Relaxed structures from a DFT study of P on Si's site at the C core of the basal 30° Shockley partial in SiC (P63mc)

They can include metastable forms and reference structures, such as a clean host or a free molecule. Learned potentials proposed many of the starting structures, and made any amorphous part.

The defect in the dipole's cell (C448PSi447, charge +1), relaxed in r2SCAN:
896
Lattice="19.1785 -20.1684 -0.681 18.2296 20.1684 0.7312 0 0 12.3107" pbc="T T T"
P 11.868 0.256 0.025
Si 20.819 -2.2 0.133
C 15.397 -0.331 0.083
C 17.27 -17.957 0.192
Si 20.834 -17.332 0.196
C 20.888 -15.442 0.25
C 20.897 -5.353 0.242
Si 19.107 -4.73 0.229
C 19.051 -2.833 0.158
C 24.431 -2.8 0.185
Si 15.499 -2.223 0.192
Si 26.209 -2.137 0.197
C 15.553 -15.434 0.286
Si 19.113 -14.809 0.26
C 19.142 -12.913 0.291
C 24.503 -12.928 0.314
Si 15.585 -12.289 0.325
Si 20.925 -12.289 0.292
C 15.593 -10.403 0.325
C 20.933 -10.398 0.303
Si 17.37 -9.773 0.302
Si 22.714 -9.762 0.324
C 17.362 -7.879 0.284
C 22.706 -7.861 0.317
Si 15.584 -7.264 0.298
Si 20.919 -7.244 0.284
C 15.563 -5.376 0.271
Si 13.785 -4.766 0.311
Si 24.473 -4.696 0.278
C 13.745 -2.866 0.274
Si 10.257 -2.335 0.341
C 13.806 -12.903 0.364
C 10.257 -10.389 0.427
C 26.289 -10.405 0.384
Si 12.037 -9.776 0.375
C 12.033 -7.891 0.356
Si 10.252 -7.289 0.417
Si 26.285 -7.212 0.392
C 10.25 -5.412 0.421
C 26.28 -5.3 0.359
Si 28.071 -9.769 0.451
C 28.067 -7.857 0.477
Si 8.48 -4.785 0.495
Si 29.895 -4.699 0.544
C 8.493 -2.895 0.534
C 31.673 -5.352 0.597
C 29.94 -2.802 0.604
Si 8.662 0.258 0.609
C 3.221 -2.844 0.667
Si 4.996 -2.222 0.652
Si 31.753 -2.192 0.69
C 5.077 -0.328 0.75
C 31.88 -0.297 0.837
Si 3.324 0.312 0.778
Si 35.421 0.321 0.838
Si 30.142 0.344 0.91
C 3.426 2.202 0.875
Si 7.043 2.79 0.941
C 8.851 2.114 0.994
C 30.202 2.243 1.025
Si 33.739 2.845 0.962
C 7.092 4.683 0.997
Si 5.301 5.339 0.965
Si 7.112 7.86 1.041
Si 28.48 2.972 1.142
Si 10.698 5.294 1.125
Si 32.018 5.375 1.07
C 10.691 7.205 1.124
C 28.491 4.828 1.163
Si 26.71 5.421 1.24
C 26.708 7.299 1.232
Si 12.472 7.852 1.206
Si 28.488 7.904 1.172
C 12.464 9.75 1.216
Si 24.926 10.399 1.227
C 24.928 12.282 1.223
Si 12.472 12.923 1.248
C 24.998 2.253 1.315
C 12.495 4.669 1.254
C 23.182 4.753 1.322
Si 16.081 5.352 1.329
Si 21.405 5.373 1.343
C 16.053 7.245 1.284
C 21.384 7.265 1.31
Si 17.829 7.877 1.305
Si 23.154 7.897 1.284
C 17.818 9.765 1.293
C 23.149 9.777 1.266
Si 14.249 10.389 1.262
Si 19.597 10.399 1.293
C 14.253 12.289 1.282
C 19.603 12.292 1.3
Si 17.827 12.915 1.309
Si 23.157 12.908 1.27
C 17.852 14.804 1.34
C 23.174 14.792 1.301
Si 16.08 15.438 1.339
Si 21.408 15.43 1.337
Si 25.073 0.353 1.437
C 14.347 2.191 1.424
C 19.706 2.216 1.428
Si 12.54 2.782 1.374
Si 17.922 2.839 1.428
Si 23.224 2.865 1.372
C 17.866 4.726 1.359
C 16.132 17.333 1.401
Si 17.921 17.964 1.418
C 23.341 -0.297 1.526
Si 19.809 0.321 1.535
C 18.003 19.859 1.496
C 12.633 -0.331 1.631
C 18.057 -0.322 1.574
Si 14.468 0.31 1.587
C 19.932 -17.959 1.721
Si 18.166 -17.329 1.74
C 16.394 -2.845 1.73
C 21.729 -2.822 1.695
Si 18.153 -2.211 1.685
Si 23.502 -2.181 1.689
C 18.216 -15.439 1.794
Si 16.446 -14.805 1.824
Si 21.791 -14.814 1.798
C 21.819 -12.916 1.829
Si 18.252 -12.29 1.835
C 18.26 -10.401 1.84
Si 20.039 -9.768 1.838
C 14.695 -7.88 1.846
C 20.031 -7.871 1.824
Si 18.249 -7.254 1.816
C 18.226 -5.364 1.78
C 23.581 -5.335 1.819
Si 16.444 -4.741 1.792
Si 21.783 -4.718 1.775
C 27.206 -2.721 1.816
Si 12.825 -2.249 1.793
C 16.472 -12.912 1.855
Si 12.924 -12.276 1.914
Si 23.606 -12.293 1.851
C 12.928 -10.396 1.906
C 23.61 -10.397 1.869
Si 14.703 -9.773 1.867
Si 25.394 -9.76 1.914
C 25.388 -7.849 1.92
Si 12.914 -7.27 1.883
Si 23.598 -7.23 1.861
C 12.894 -5.379 1.865
Si 11.114 -4.766 1.944
Si 27.191 -4.654 1.904
Si 9.364 -9.775 1.974
C 9.362 -7.897 1.961
Si 7.588 -7.276 2.021
Si 28.966 -7.224 2.034
C 7.599 -5.397 2.043
C 11.068 -2.83 1.951
C 28.975 -5.319 2.051
Si 5.836 -4.751 2.105
Si 7.662 -2.258 2.12
Si 29.052 -2.159 2.144
Si 32.581 -4.722 2.16
C 5.878 -2.855 2.164
C 32.632 -2.826 2.228
Si 2.346 -2.209 2.217
C 7.829 -0.366 2.2
Si 34.431 -2.201 2.267
C 2.421 -0.314 2.295
Si 0.666 0.319 2.317
Si 6.02 0.289 2.28
Si 27.635 0.55 2.348
C 34.522 -0.306 2.366
Si 32.762 0.329 2.402
C 6.126 2.174 2.447
Si 4.341 2.821 2.431
C 29.274 -0.293 2.455
C 32.846 2.22 2.496
C 4.395 4.713 2.488
Si 9.778 2.735 2.626
Si 31.093 2.861 2.566
C 9.791 4.645 2.628
C 31.126 4.751 2.615
Si 7.999 5.312 2.562
C 8.008 7.221 2.586
C 27.62 2.369 2.705
Si 29.37 5.419 2.694
C 29.377 7.297 2.703
Si 9.792 7.849 2.654
C 9.788 9.753 2.68
Si 11.569 10.392 2.746
Si 25.852 2.918 2.825
C 25.827 4.792 2.798
Si 13.397 5.327 2.801
Si 24.055 5.397 2.845
C 13.374 7.225 2.759
C 24.043 7.283 2.821
Si 15.155 7.866 2.811
Si 20.494 7.885 2.846
Si 25.818 7.903 2.777
C 15.143 9.757 2.807
C 20.486 9.771 2.83
C 25.815 9.778 2.758
Si 16.925 10.394 2.829
Si 22.262 10.402 2.809
C 11.569 12.298 2.772
C 16.931 12.29 2.843
C 22.267 12.291 2.811
Si 15.152 12.915 2.831
Si 20.494 12.915 2.839
C 11.606 2.136 2.898
C 22.355 2.23 2.93
C 15.192 4.713 2.868
C 20.527 4.736 2.894
Si 18.748 5.362 2.891
C 18.721 7.255 2.85
C 15.178 14.807 2.863
C 20.516 14.802 2.871
Si 18.748 15.436 2.888
C 18.795 17.33 2.946
C 26.053 -0.247 2.99
Si 22.446 0.335 3.046
C 17.038 2.206 2.976
Si 15.247 2.828 2.956
Si 20.578 2.848 2.953
C 15.391 -0.334 3.122
C 20.697 -0.311 3.093
Si 17.149 0.312 3.085
C 19.049 -2.833 3.239
Si 20.816 -2.199 3.213
C 17.27 -17.956 3.269
Si 20.835 -17.332 3.272
C 20.888 -15.442 3.327
Si 19.113 -14.809 3.337
C 15.562 -5.373 3.345
C 20.895 -5.353 3.321
Si 19.106 -4.729 3.308
C 13.739 -2.857 3.323
C 24.447 -2.787 3.261
Si 15.493 -2.223 3.254
Si 26.236 -2.117 3.281
Si 11.768 0.266 3.292
C 15.553 -15.433 3.363
C 13.807 -12.902 3.441
C 19.142 -12.913 3.368
C 24.5 -12.923 3.392
Si 15.585 -12.288 3.401
Si 20.925 -12.289 3.369
C 15.593 -10.403 3.4
C 20.932 -10.398 3.38
Si 17.37 -9.772 3.379
Si 22.714 -9.763 3.401
C 12.033 -7.891 3.433
C 17.362 -7.878 3.36
C 22.706 -7.862 3.395
Si 15.583 -7.262 3.375
Si 20.919 -7.245 3.362
C 26.282 -5.3 3.435
Si 13.783 -4.759 3.381
Si 24.479 -4.69 3.355
C 10.256 -10.388 3.505
C 26.288 -10.404 3.462
Si 12.037 -9.775 3.452
Si 28.071 -9.768 3.529
Si 10.252 -7.289 3.485
Si 26.285 -7.211 3.469
C 10.247 -5.415 3.491
C 28.067 -7.857 3.554
Si 8.474 -4.792 3.585
Si 29.893 -4.7 3.626
C 8.474 -2.916 3.646
Si 10.224 -2.318 3.6
C 31.672 -5.352 3.675
C 3.221 -2.844 3.738
C 29.936 -2.804 3.694
Si 4.997 -2.222 3.721
Si 31.748 -2.187 3.775
C 5.084 -0.327 3.795
Si 3.327 0.312 3.836
Si 8.587 0.265 3.847
C 31.86 -0.293 3.933
Si 35.423 0.321 3.916
C 3.428 2.202 3.95
Si 30.102 0.352 4.006
Si 7.033 2.806 4.026
Si 33.74 2.846 4.039
Si 5.298 5.345 4.044
C 8.812 2.139 4.088
C 30.205 2.241 4.11
C 7.082 4.695 4.077
Si 32.019 5.375 4.147
Si 7.11 7.862 4.119
C 10.211 -0.506 4.158
Si 28.475 2.928 4.229
C 28.486 4.804 4.245
Si 10.699 5.3 4.199
C 10.69 7.21 4.201
C 12.502 4.687 4.33
Si 26.713 5.415 4.319
C 26.709 7.296 4.309
Si 12.473 7.852 4.283
Si 28.487 7.906 4.25
C 12.465 9.751 4.294
C 23.15 9.777 4.343
Si 14.249 10.39 4.34
Si 24.926 10.4 4.304
C 24.929 12.284 4.299
Si 12.472 12.923 4.326
Si 23.158 12.909 4.345
C 24.997 2.262 4.39
Si 12.541 2.8 4.431
Si 23.225 2.866 4.447
C 17.864 4.725 4.437
C 23.182 4.754 4.399
Si 16.078 5.35 4.407
Si 21.406 5.374 4.42
C 16.051 7.244 4.362
C 21.384 7.265 4.387
Si 17.828 7.877 4.382
Si 23.154 7.897 4.361
C 17.817 9.765 4.37
Si 19.597 10.399 4.37
C 14.253 12.29 4.36
C 19.603 12.292 4.378
Si 17.827 12.915 4.387
C 17.853 14.804 4.418
C 23.174 14.793 4.373
Si 16.081 15.438 4.417
Si 21.409 15.431 4.413
Si 25.113 0.37 4.498
C 14.357 2.192 4.495
C 19.703 2.215 4.507
Si 17.918 2.837 4.506
C 16.133 17.333 4.478
Si 17.922 17.964 4.496
C 23.361 -0.289 4.587
Si 19.795 0.32 4.613
C 18.004 19.859 4.575
C 12.843 -0.365 4.73
C 18.034 -0.32 4.653
Si 14.534 0.301 4.658
C 19.934 -17.96 4.799
Si 18.167 -17.33 4.817
C 16.379 -2.84 4.808
C 21.732 -2.82 4.77
Si 18.143 -2.209 4.763
Si 23.506 -2.174 4.762
C 18.216 -15.439 4.871
Si 16.446 -14.805 4.902
Si 21.788 -14.81 4.876
C 16.471 -12.911 4.932
C 21.818 -12.913 4.907
Si 18.252 -12.29 4.912
Si 23.605 -12.293 4.929
C 18.259 -10.401 4.917
C 23.61 -10.396 4.947
Si 14.708 -9.777 4.944
Si 20.039 -9.768 4.916
C 14.705 -7.892 4.924
C 20.029 -7.871 4.902
Si 18.246 -7.253 4.894
Si 23.598 -7.23 4.937
C 12.928 -5.415 4.942
C 18.221 -5.363 4.857
C 23.582 -5.335 4.894
Si 16.437 -4.738 4.87
Si 21.785 -4.716 4.851
C 27.197 -2.731 4.897
Si 12.87 -2.262 4.876
Si 12.925 -12.274 4.991
C 12.929 -10.395 4.984
Si 25.394 -9.759 4.992
C 9.365 -7.889 5.04
C 25.388 -7.848 4.998
Si 12.931 -7.287 4.96
Si 11.153 -4.839 5.017
Si 27.189 -4.658 4.982
C 11.166 -3.007 5.018
Si 9.365 -9.771 5.053
Si 7.587 -7.279 5.101
Si 28.965 -7.226 5.112
C 7.59 -5.404 5.125
C 28.973 -5.323 5.13
Si 5.827 -4.757 5.184
Si 32.583 -4.724 5.237
C 5.843 -2.869 5.244
Si 7.598 -2.252 5.201
Si 29.022 -2.148 5.223
C 32.637 -2.828 5.304
Si 2.353 -2.209 5.295
Si 34.433 -2.201 5.344
C 7.613 -0.357 5.3
C 2.44 -0.313 5.372
C 34.528 -0.306 5.441
Si 0.675 0.318 5.394
Si 5.926 0.304 5.372
C 29.162 -0.262 5.516
Si 32.774 0.331 5.471
C 6.101 2.189 5.527
Si 4.331 2.833 5.511
C 32.849 2.221 5.573
Si 31.097 2.864 5.64
C 4.388 4.721 5.566
Si 8.001 5.313 5.637
Si 9.797 2.744 5.689
C 9.797 4.653 5.704
C 31.127 4.752 5.691
C 8.008 7.222 5.663
Si 9.792 7.85 5.731
C 27.591 2.373 5.779
Si 29.372 5.421 5.763
C 13.374 7.227 5.84
C 29.378 7.298 5.777
C 9.788 9.754 5.758
C 25.816 9.781 5.835
Si 11.57 10.392 5.824
C 10.244 -0.515 5.899
Si 25.837 2.929 5.9
C 15.189 4.712 5.949
C 25.822 4.798 5.877
Si 13.395 5.328 5.881
Si 24.052 5.401 5.922
C 18.721 7.255 5.928
C 24.042 7.285 5.898
Si 15.154 7.866 5.889
Si 20.495 7.885 5.924
Si 25.818 7.904 5.854
C 15.143 9.757 5.885
C 20.486 9.771 5.908
Si 16.925 10.394 5.907
Si 22.262 10.403 5.887
C 11.57 12.298 5.85
C 16.932 12.29 5.92
C 22.268 12.292 5.889
Si 15.153 12.915 5.909
Si 20.495 12.915 5.917
C 15.179 14.806 5.94
C 20.518 14.803 5.948
C 25.947 -0.285 6.046
C 11.637 2.154 5.956
C 22.359 2.23 6.007
Si 15.239 2.826 6.031
Si 20.58 2.847 6.03
C 20.528 4.736 5.971
Si 18.748 5.362 5.967
Si 18.749 15.436 5.966
C 18.799 17.331 6.024
Si 22.456 0.335 6.114
Si 27.59 0.554 6.142
C 17.034 2.206 6.058
C 15.389 -0.329 6.239
C 20.703 -0.311 6.165
Si 11.865 0.268 6.194
Si 17.144 0.313 6.185
C 17.271 -17.957 6.348
C 19.049 -2.833 6.313
C 24.431 -2.8 6.34
Si 15.491 -2.218 6.346
Si 20.817 -2.199 6.288
Si 20.834 -17.332 6.352
C 15.553 -15.434 6.441
C 20.888 -15.442 6.405
Si 19.113 -14.809 6.416
C 19.141 -12.913 6.446
Si 20.925 -12.289 6.447
C 17.362 -7.878 6.439
Si 20.919 -7.244 6.439
C 15.561 -5.373 6.426
C 20.896 -5.353 6.397
Si 19.105 -4.729 6.384
Si 24.473 -4.696 6.433
C 13.739 -2.859 6.427
Si 26.208 -2.137 6.352
C 13.806 -12.902 6.519
C 24.502 -12.927 6.47
Si 15.585 -12.288 6.48
C 15.593 -10.402 6.48
C 20.932 -10.398 6.458
C 26.288 -10.404 6.54
Si 12.037 -9.774 6.531
Si 17.369 -9.772 6.457
Si 22.714 -9.762 6.479
C 12.034 -7.89 6.511
C 22.706 -7.861 6.473
Si 15.583 -7.261 6.453
Si 26.285 -7.212 6.548
C 26.28 -5.3 6.514
Si 13.783 -4.756 6.465
Si 10.247 -2.319 6.491
C 10.257 -10.389 6.582
Si 28.071 -9.768 6.607
C 28.067 -7.857 6.633
Si 10.253 -7.287 6.572
C 10.249 -5.412 6.576
Si 8.477 -4.786 6.65
Si 29.895 -4.699 6.699
C 8.486 -2.906 6.691
Si 8.666 0.249 6.749
C 31.673 -5.351 6.752
C 3.22 -2.845 6.822
C 29.94 -2.802 6.759
Si 4.996 -2.222 6.807
Si 31.753 -2.192 6.846
C 5.075 -0.328 6.907
Si 3.324 0.313 6.935
C 31.88 -0.297 6.992
Si 35.421 0.321 6.994
C 3.426 2.203 7.03
Si 30.142 0.344 7.066
C 8.848 2.115 7.146
Si 7.047 2.79 7.094
Si 33.74 2.845 7.117
Si 5.301 5.34 7.12
C 30.202 2.243 7.181
C 7.09 4.685 7.152
Si 32.018 5.375 7.225
Si 7.111 7.862 7.196
Si 28.48 2.972 7.297
C 28.491 4.828 7.318
Si 10.697 5.299 7.278
C 10.69 7.21 7.28
Si 28.488 7.904 7.328
C 12.497 4.682 7.415
Si 26.71 5.421 7.396
C 16.052 7.245 7.44
C 26.708 7.299 7.387
Si 12.472 7.853 7.362
Si 23.154 7.897 7.44
C 12.465 9.751 7.372
C 17.818 9.765 7.448
C 23.149 9.777 7.421
Si 14.249 10.39 7.418
Si 19.597 10.399 7.448
Si 24.926 10.399 7.383
C 14.253 12.289 7.438
C 24.928 12.281 7.378
Si 12.472 12.923 7.404
Si 23.157 12.908 7.425
C 24.997 2.253 7.471
Si 12.527 2.79 7.505
Si 23.224 2.865 7.527
C 17.865 4.726 7.514
C 23.182 4.753 7.477
Si 16.079 5.351 7.483
Si 21.405 5.373 7.498
C 21.384 7.265 7.465
Si 17.829 7.877 7.46
C 19.603 12.292 7.455
Si 17.827 12.915 7.464
C 17.853 14.804 7.495
C 23.174 14.792 7.456
Si 16.08 15.438 7.495
Si 21.409 15.43 7.493
Si 25.073 0.353 7.592
C 14.34 2.19 7.579
C 19.705 2.215 7.584
Si 17.92 2.838 7.582
C 16.133 17.334 7.556
Si 17.922 17.964 7.573
C 18.052 -0.322 7.731
C 23.341 -0.297 7.681
Si 19.805 0.321 7.69
C 18.004 19.859 7.652
C 21.728 -2.822 7.85
Si 18.15 -2.21 7.841
Si 23.501 -2.181 7.844
Si 14.453 0.302 7.753
C 19.932 -17.959 7.877
Si 18.166 -17.329 7.895
C 18.216 -15.439 7.949
C 18.224 -5.363 7.935
Si 16.442 -4.739 7.947
Si 21.782 -4.718 7.93
C 16.389 -2.844 7.887
C 12.664 -0.352 7.853
Si 16.446 -14.805 7.979
Si 21.791 -14.814 7.953
C 16.472 -12.912 8.01
C 21.819 -12.916 7.984
Si 18.252 -12.29 7.99
Si 23.606 -12.293 8.006
C 18.26 -10.401 7.995
C 23.61 -10.397 8.024
Si 14.703 -9.772 8.022
Si 20.039 -9.768 7.994
C 14.695 -7.879 8.002
C 20.03 -7.871 7.98
Si 12.914 -7.267 8.038
Si 18.248 -7.253 7.971
Si 23.598 -7.23 8.016
C 12.894 -5.375 8.022
C 23.581 -5.335 7.975
C 27.206 -2.721 7.971
Si 12.827 -2.237 7.959
Si 12.924 -12.275 8.069
C 12.928 -10.396 8.061
Si 9.364 -9.775 8.13
Si 25.394 -9.76 8.07
C 9.362 -7.897 8.116
C 25.388 -7.849 8.076
Si 11.113 -4.761 8.097
Si 27.191 -4.654 8.059
C 11.067 -2.83 8.105
Si 7.588 -7.277 8.177
Si 28.966 -7.224 8.19
C 7.598 -5.4 8.2
C 28.975 -5.319 8.207
Si 5.837 -4.751 8.261
Si 32.581 -4.722 8.316
C 5.877 -2.856 8.32
Si 7.663 -2.261 8.271
Si 29.052 -2.159 8.3
C 32.632 -2.826 8.384
Si 2.347 -2.209 8.373
Si 34.431 -2.201 8.422
C 7.832 -0.369 8.355
Si 6.024 0.287 8.435
C 2.423 -0.314 8.452
C 34.522 -0.306 8.522
Si 0.667 0.319 8.473
Si 27.635 0.55 8.503
C 29.274 -0.293 8.61
Si 32.762 0.329 8.558
C 6.127 2.174 8.601
Si 4.342 2.821 8.586
C 4.395 4.713 8.644
C 32.846 2.22 8.651
Si 31.093 2.861 8.722
Si 7.998 5.311 8.715
C 8.008 7.22 8.741
Si 9.775 2.732 8.771
C 9.791 4.644 8.781
C 31.126 4.751 8.77
Si 29.37 5.419 8.85
Si 9.792 7.849 8.809
C 9.788 9.753 8.836
C 27.62 2.369 8.86
C 13.374 7.225 8.918
C 29.377 7.297 8.859
Si 25.818 7.903 8.932
C 25.815 9.778 8.914
Si 11.569 10.392 8.902
C 11.569 12.298 8.928
Si 25.852 2.918 8.98
C 15.191 4.712 9.024
C 20.527 4.736 9.049
C 25.827 4.792 8.953
Si 13.397 5.326 8.956
Si 18.747 5.362 9.045
Si 24.055 5.397 9
C 18.721 7.255 9.006
C 24.043 7.283 8.976
Si 15.155 7.866 8.967
Si 20.494 7.885 9.001
C 15.143 9.757 8.963
C 20.486 9.77 8.985
Si 16.925 10.394 8.985
Si 22.262 10.402 8.965
C 16.931 12.29 8.998
C 22.267 12.291 8.967
Si 15.152 12.915 8.986
Si 20.494 12.915 8.995
C 15.178 14.807 9.018
C 20.517 14.802 9.026
Si 18.748 15.436 9.044
C 26.053 -0.247 9.145
C 11.605 2.136 9.051
C 17.037 2.205 9.131
C 22.355 2.23 9.085
Si 15.246 2.827 9.102
Si 20.578 2.848 9.108
C 18.796 17.33 9.102
C 20.697 -0.311 9.247
Si 17.148 0.311 9.246
Si 22.446 0.335 9.201
C 15.39 -0.334 9.292
C 17.27 -17.957 9.425
Si 20.836 -17.333 9.428
C 19.049 -2.834 9.393
C 24.447 -2.787 9.416
Si 15.494 -2.224 9.414
Si 20.816 -2.199 9.368
Si 26.236 -2.117 9.436
Si 11.779 0.266 9.431
C 15.553 -15.434 9.518
C 20.889 -15.443 9.482
Si 19.113 -14.809 9.493
C 19.142 -12.913 9.524
C 24.501 -12.925 9.548
Si 20.926 -12.29 9.524
C 20.932 -10.398 9.535
Si 17.37 -9.772 9.534
C 17.362 -7.878 9.516
Si 15.583 -7.262 9.531
Si 20.919 -7.245 9.517
C 15.562 -5.373 9.501
C 20.895 -5.353 9.476
Si 13.783 -4.76 9.539
Si 19.106 -4.73 9.463
Si 24.479 -4.69 9.51
C 13.738 -2.856 9.49
C 13.807 -12.902 9.597
Si 15.585 -12.288 9.556
C 15.593 -10.403 9.555
C 26.289 -10.406 9.618
Si 12.037 -9.775 9.606
Si 22.714 -9.763 9.557
C 12.033 -7.891 9.588
C 22.705 -7.863 9.551
Si 10.252 -7.29 9.64
Si 26.285 -7.212 9.624
C 10.248 -5.415 9.646
C 26.282 -5.3 9.59
C 10.256 -10.388 9.66
Si 28.071 -9.769 9.684
C 28.067 -7.857 9.71
Si 8.475 -4.793 9.739
Si 10.229 -2.322 9.748
C 31.672 -5.352 9.831
Si 29.893 -4.7 9.782
C 8.477 -2.915 9.801
C 29.936 -2.804 9.849
C 3.222 -2.844 9.894
Si 4.999 -2.223 9.876
Si 31.748 -2.187 9.93
C 5.091 -0.327 9.953
Si 3.331 0.312 9.993
Si 8.593 0.263 9.996
C 31.86 -0.293 10.089
Si 35.423 0.321 10.072
C 3.43 2.201 10.105
Si 30.102 0.352 10.161
C 8.813 2.135 10.24
Si 7.03 2.804 10.178
Si 33.74 2.846 10.194
C 7.084 4.693 10.231
Si 5.298 5.344 10.199
C 10.229 -0.501 10.319
C 30.205 2.241 10.265
Si 32.019 5.375 10.302
Si 7.111 7.86 10.274
Si 28.475 2.928 10.384
C 28.486 4.804 10.4
Si 10.7 5.294 10.351
C 10.691 7.205 10.357
Si 12.473 7.851 10.44
Si 28.487 7.906 10.406
C 12.465 9.75 10.45
C 24.998 2.262 10.545
C 12.501 4.673 10.492
Si 26.713 5.415 10.474
C 16.052 7.244 10.518
C 21.384 7.265 10.542
C 26.709 7.296 10.465
Si 17.829 7.877 10.538
Si 23.154 7.897 10.517
C 17.817 9.764 10.526
C 23.15 9.777 10.498
Si 14.249 10.389 10.495
Si 19.597 10.399 10.526
Si 24.926 10.4 10.46
C 14.253 12.289 10.515
C 19.603 12.292 10.533
C 24.929 12.283 10.455
Si 12.472 12.922 10.482
Si 17.827 12.915 10.542
Si 23.158 12.908 10.501
C 23.175 14.793 10.529
Si 12.551 2.787 10.568
Si 23.225 2.866 10.602
C 17.865 4.725 10.592
C 23.182 4.754 10.554
Si 16.08 5.35 10.561
Si 21.406 5.374 10.575
C 17.853 14.804 10.573
Si 16.081 15.438 10.572
Si 21.409 15.431 10.568
C 16.133 17.333 10.633
C 23.362 -0.289 10.742
Si 25.113 0.37 10.653
C 14.361 2.19 10.651
C 19.703 2.215 10.662
Si 17.919 2.837 10.66
Si 17.922 17.964 10.651
C 18.004 19.859 10.731
C 18.04 -0.32 10.809
Si 14.548 0.308 10.827
Si 19.799 0.32 10.769
C 21.733 -2.82 10.924
Si 18.146 -2.21 10.919
Si 23.506 -2.174 10.917
C 12.826 -0.349 10.947
C 19.935 -17.96 10.954
Si 18.167 -17.33 10.973
C 18.216 -15.44 11.027
Si 21.789 -14.811 11.032
Si 18.247 -7.254 11.049
C 18.222 -5.363 11.013
C 23.583 -5.335 11.049
Si 16.439 -4.74 11.025
Si 21.785 -4.717 11.007
C 16.383 -2.842 10.965
Si 12.872 -2.285 11.043
Si 16.446 -14.805 11.057
C 16.471 -12.911 11.088
C 21.818 -12.914 11.062
Si 12.924 -12.275 11.146
Si 18.252 -12.29 11.068
Si 23.606 -12.293 11.085
C 12.929 -10.395 11.139
C 18.26 -10.401 11.072
C 23.61 -10.397 11.103
Si 14.708 -9.778 11.099
Si 20.039 -9.768 11.071
Si 25.394 -9.76 11.147
C 14.706 -7.892 11.079
C 20.029 -7.871 11.057
Si 12.931 -7.29 11.115
Si 23.598 -7.23 11.092
C 12.927 -5.417 11.099
Si 27.189 -4.658 11.137
C 27.197 -2.731 11.052
Si 9.365 -9.772 11.208
C 9.365 -7.889 11.195
C 25.389 -7.848 11.153
Si 11.153 -4.845 11.172
C 11.165 -3.009 11.175
Si 7.587 -7.279 11.256
Si 28.965 -7.226 11.267
C 7.591 -5.402 11.281
C 28.973 -5.323 11.285
Si 5.827 -4.757 11.339
Si 32.583 -4.724 11.392
C 5.846 -2.869 11.4
Si 7.601 -2.254 11.353
Si 2.354 -2.209 11.45
Si 29.022 -2.148 11.379
C 32.637 -2.828 11.459
Si 34.433 -2.201 11.499
C 7.634 -0.359 11.461
C 2.44 -0.314 11.527
Si 0.675 0.317 11.55
Si 5.935 0.301 11.529
C 34.528 -0.306 11.596
Si 32.774 0.331 11.627
C 29.162 -0.262 11.671
C 6.104 2.186 11.683
C 32.849 2.221 11.729
Si 4.332 2.831 11.667
C 4.39 4.719 11.722
Si 9.781 2.73 11.837
Si 31.097 2.864 11.796
C 31.127 4.752 11.847
Si 8.002 5.306 11.792
C 8.011 7.216 11.819
C 27.591 2.373 11.934
C 9.807 4.636 11.859
Si 29.372 5.421 11.919
C 29.378 7.298 11.933
Si 9.794 7.848 11.886
C 9.788 9.751 11.913
C 10.288 -0.495 12.04
C 25.822 4.798 12.033
Si 13.396 5.324 12.037
C 13.374 7.223 11.995
Si 15.155 7.865 12.044
Si 25.818 7.904 12.009
C 15.143 9.756 12.04
C 25.816 9.78 11.991
Si 11.569 10.391 11.979
Si 22.262 10.403 12.042
C 11.569 12.298 12.006
C 22.268 12.292 12.044
C 11.657 2.088 12.124
Si 25.837 2.929 12.055
C 15.191 4.713 12.104
C 20.528 4.736 12.126
Si 18.749 5.362 12.123
Si 24.052 5.401 12.078
C 18.721 7.255 12.083
C 24.042 7.285 12.054
Si 20.495 7.885 12.079
C 20.486 9.771 12.063
Si 16.925 10.394 12.062
C 16.931 12.29 12.076
Si 15.152 12.914 12.064
Si 20.495 12.915 12.072
C 15.179 14.806 12.096
C 20.518 14.803 12.104
Si 18.749 15.436 12.121
C 25.947 -0.285 12.201
C 17.036 2.206 12.213
C 22.359 2.23 12.162
Si 15.244 2.83 12.187
Si 20.58 2.848 12.185
C 18.799 17.331 12.18
C 20.706 -0.311 12.32
Si 17.154 0.313 12.341
Si 22.458 0.336 12.269
Si 27.59 0.554 12.297
